Relaxed structures: Li3AgH4Se4

Superlattices of Li3AgH4Se4 and Li3AgH4S4 were built with (001) interfaces. Each has n planes of Se and then n of S, and n was varied. Indices refer to the conventional cell of the ordered crystal (P2). Each stands free: its atoms and lattice relaxed, so the two kinds of layer share one in-plane lattice. The two pure crystals are given unstrained, in the same structure.

Li3AgH4Se2S2 (P1), 1 + 1 superlattice, relaxed in PBEsol:
12
Lattice="-0.132 -5.6591 0.1447 -5.7362 -0.1433 0.0776 -0.3149 0.1516 -6.1887" pbc="T T T"
Ag -0.532 -5.344 -5.982
Li -3.358 -2.695 -6.034
H -0.71 -2.537 -4.899
H -3.478 -5.304 -4.692
Se -1.65 -1.445 -4.515
Se -4.53 -4.31 -4.337
Li -3.007 -2.83 -2.871
Li -5.829 -0.155 -2.905
H -2.739 -5.278 -1.422
S -1.762 -4.333 -1.39
H -5.428 -2.603 -1.422
S -4.499 -1.609 -1.399

Li3AgH4Se2S2 (P1), 1 + 1 superlattice, relaxed in r2SCAN:
12
Lattice="-0.117 -5.7752 0.1014 -5.8118 -0.1291 0.0585 -0.3397 0.1073 -6.2446" pbc="T T T"
Ag -0.534 -5.499 -6.097
Li -3.383 -2.798 -6.15
H -0.729 -2.58 -4.928
H -3.553 -5.413 -4.771
Se -1.691 -1.529 -4.574
Se -4.593 -4.431 -4.437
Li -5.936 -0.192 -2.966
Li -3.082 -2.936 -2.948
S -1.776 -4.435 -1.483
S -4.548 -1.657 -1.464
H -2.744 -5.367 -1.44
H -5.479 -2.625 -1.41

Li3AgH4Se2S2 (P2), 2 + 2 superlattice, relaxed in PBEsol:
{"group": "P2", "cell": {"a": 5.743, "b": 5.6, "c": 12.478, "beta": 92.55}, "sites": [["Ag", "1a", 0, 0.9508, 0], ["Ag", "1b", 0, 0.9789, 0.5], ["H", "2e", 0.067, 0.4603, 0.1049], ["H", "2e", 0.0835, 0.4564, 0.6129], ["H", "2e", 0.4364, 0.9412, 0.3807], ["H", "2e", 0.4641, 0.9356, 0.8883], ["Li", "1c", 0.5, 0.4695, 0], ["Li", "1d", 0.5, 0.5035, 0.5], ["Li", "2e", 0.0152, 0.0174, 0.7393], ["Li", "2e", 0.4873, 0.5007, 0.2607], ["S", "2e", 0.2442, 0.2778, 0.6195], ["S", "2e", 0.2666, 0.7717, 0.3752], ["Se", "2e", 0.2311, 0.2608, 0.1316], ["Se", "2e", 0.2777, 0.7554, 0.8656]]}

Li3AgH4Se2S2 (P2), 2 + 2 superlattice, relaxed in r2SCAN:
{"group": "P2", "cell": {"a": 5.803, "b": 5.75, "c": 12.567, "beta": 92.84}, "sites": [["Ag", "1a", 0, 0.958, 0], ["Ag", "1b", 0, 0.9771, 0.5], ["H", "2e", 0.066, 0.452, 0.1084], ["H", "2e", 0.0831, 0.4476, 0.6109], ["H", "2e", 0.4347, 0.9339, 0.383], ["H", "2e", 0.4596, 0.93, 0.8868], ["Li", "1c", 0.5, 0.477, 0], ["Li", "1d", 0.5, 0.5026, 0.5], ["Li", "2e", 0.0115, 0.022, 0.7398], ["Li", "2e", 0.4911, 0.5076, 0.2604], ["S", "2e", 0.2446, 0.2802, 0.6207], ["S", "2e", 0.2681, 0.7716, 0.3743], ["Se", "2e", 0.2349, 0.267, 0.1325], ["Se", "2e", 0.2753, 0.7594, 0.8646]]}

Li3AgH4S4 (P2), relaxed in PBEsol:
{"group": "P2", "cell": {"a": 5.549, "b": 5.505, "c": 6.113, "beta": 92.23}, "sites": [["Ag", "1a", 0, 0.9667, 0], ["H", "2e", 0.0701, 0.4536, 0.2238], ["H", "2e", 0.4551, 0.9338, 0.7645], ["Li", "1b", 0, 0.0169, 0.5], ["Li", "1c", 0.5, 0.4903, 0], ["Li", "1d", 0.5, 0.5005, 0.5], ["S", "2e", 0.2363, 0.273, 0.2517], ["S", "2e", 0.275, 0.7668, 0.7399]]}

Li3AgH4S4 (P2), relaxed in r2SCAN:
{"group": "P2", "cell": {"a": 5.633, "b": 5.617, "c": 6.157, "beta": 92.55}, "sites": [["Ag", "1a", 0, 0.9667, 0], ["H", "2e", 0.0731, 0.4474, 0.2247], ["H", "2e", 0.4488, 0.9302, 0.764], ["Li", "1b", 0, 0.0208, 0.5], ["Li", "1c", 0.5, 0.4924, 0], ["Li", "1d", 0.5, 0.506, 0.5], ["S", "2e", 0.2384, 0.2763, 0.2536], ["S", "2e", 0.2745, 0.7677, 0.7378]]}
